Relaxed surfaces of GeMgLi3P3 (C2221)

Miller indices refer to the conventional cell with roughly a = 6.0 Å, b = 16.9 Å, c = 5.8 Å. A slab's termination, or an adsorbate's site, needn't be the most stable one. Unless it was free, the lattice is the bulk crystal's, which may come from another functional.

A (130) slab (6 Ge, 18 Li, 6 Mg and 18 P atoms), relaxed in r2SCAN:
48
Lattice="5.8564 0 0 0 12.193 0 0 0 24.6378" pbc="T T F"
Li 4.34 2.795 6.811
Li 4.281 7.396 6.948
P 0.236 1.042 7.135
P 5.301 5.114 7.164
P 0.331 9.123 7.327
Li 1.149 3.371 7.528
Ge 1.026 11.252 7.674
Mg 1.027 6.523 8.479
Li 1.593 1.244 9.198
Li 4.523 1.273 9.2
Mg 4.51 9.466 9.156
P 2.824 11.346 9.209
P 2.92 3.36 9.278
Ge 4.328 5.178 9.263
P 3.217 7.256 9.347
Li 1.65 9.223 9.391
P 0.14 5.421 10.99
Ge 1.513 3.455 11.169
Li 4.422 11.62 11.24
P 0.235 1.472 11.273
Li 4.459 7.47 11.41
Li 1.597 7.616 11.484
P 5.73 9.522 11.469
Mg 1.536 11.426 11.46
Mg 4.464 1.665 13.178
P 2.802 3.569 13.169
Li 4.525 5.475 13.154
Li 1.531 5.621 13.228
Li 1.494 1.471 13.398
P 3.163 11.619 13.365
Ge 4.442 9.637 13.469
P 3.068 7.671 13.648
Li 4.578 3.868 15.247
P 0.289 5.835 15.291
P 5.752 1.745 15.428
Ge 1.399 7.913 15.375
P 5.848 9.731 15.36
Li 1.595 11.818 15.438
Li 4.521 11.847 15.44
Mg 1.582 3.625 15.482
Mg 3.955 6.568 16.159
Ge 3.954 1.839 16.964
Li 4.077 9.72 17.11
P 3.259 3.968 17.311
P 2.372 7.977 17.474
P 3.164 12.049 17.503
Li 1.352 5.695 17.689
Li 1.412 10.296 17.827

A (021) slab (12 Ge, 36 Li, 12 Mg and 36 P atoms), relaxed in r2SCAN:
96
Lattice="5.9558 0 0 0 20.3133 0 0 0 28.6744" pbc="T T F"
Li 0.188 7.78 7.548
P 1.157 18.88 7.48
Li 3.543 18.049 7.729
Li 2.887 4.269 7.898
P 4.344 6.183 7.976
Li 5.857 14.328 8.206
P 1.153 16.762 8.288
Mg 5.689 4.131 8.464
P 4.734 1.808 8.618
Mg 2.671 14.657 8.573
P 1.567 12.465 8.776
Li 2.882 0.082 8.875
Ge 3.204 10.393 8.916
Li 0.062 10.533 9.109
Ge 0.075 20.176 9.232
P 1.619 8.512 9.444
Li 0.024 6.573 9.933
Ge 2.993 6.611 9.853
P 1.636 4.591 9.995
P 4.48 18.618 9.974
P 4.488 14.882 10.236
Li 2.856 16.828 10.256
Ge 5.848 16.799 10.312
Mg 3.112 2.578 10.587
Li 0.108 2.467 10.7
Li 2.987 12.717 10.775
Mg 0.028 12.902 10.869
P 1.541 0.561 10.952
P 4.457 10.834 11
Li 0.002 8.795 11.463
P 4.309 6.758 11.828
Li 2.844 18.887 11.816
Li 5.946 4.773 12.168
P 1.31 16.871 12.176
Li 2.977 14.906 12.466
P 4.44 2.736 12.749
Mg 0.021 0.63 12.974
Li 3.008 0.801 13.03
P 1.432 12.953 13.002
Mg 3.015 10.885 13.058
Li 5.931 10.968 13.077
P 1.564 8.885 13.581
Ge 2.982 7.007 13.787
Li 5.927 7.058 13.781
P 4.541 19.014 13.767
Ge 5.938 17.119 14.108
Li 2.993 17.152 14.091
P 1.609 5.108 14.182
P 4.587 15.232 14.493
Li 0.015 3.187 14.584
Ge 2.96 3.221 14.566
P 1.563 1.325 14.907
Ge 0.004 13.333 14.888
Li 2.949 13.282 14.893
P 4.541 11.454 15.094
Li 2.954 9.371 15.597
Mg 0.037 9.455 15.617
Li 0.03 19.538 15.644
P 4.41 7.387 15.672
Mg 2.999 19.709 15.701
P 1.462 17.603 15.925
Li 5.955 5.434 16.208
P 4.288 3.469 16.498
Li 2.968 15.567 16.507
P 1.331 13.581 16.847
Li 5.822 1.452 16.859
Li 2.98 11.544 17.211
P 1.48 9.506 17.674
P 4.519 19.779 17.722
Mg 3.005 7.438 17.806
Li 0.009 7.623 17.899
Li 3.086 17.872 17.975
Mg 0.134 17.762 18.088
Ge 2.87 3.54 18.362
Li 5.834 3.511 18.419
P 1.51 5.457 18.439
P 1.503 1.721 18.701
Li 3.002 13.766 18.742
P 4.614 15.748 18.679
Ge 0.015 13.729 18.822
P 4.597 11.828 19.23
Ge 3.052 0.163 19.442
Li 3.039 9.807 19.565
Ge 0.226 9.947 19.758
Li 5.86 20.258 19.8
P 4.545 7.874 19.898
Mg 5.649 5.682 20.102
P 1.756 18.531 20.057
Mg 2.711 16.208 20.21
P 4.131 3.577 20.386
Li 2.879 6.011 20.468
P 1.366 14.157 20.698
Li 5.865 16.071 20.777
Li 0.565 2.29 20.945
Li 3.166 12.559 21.126
P 4.135 1.46 21.195
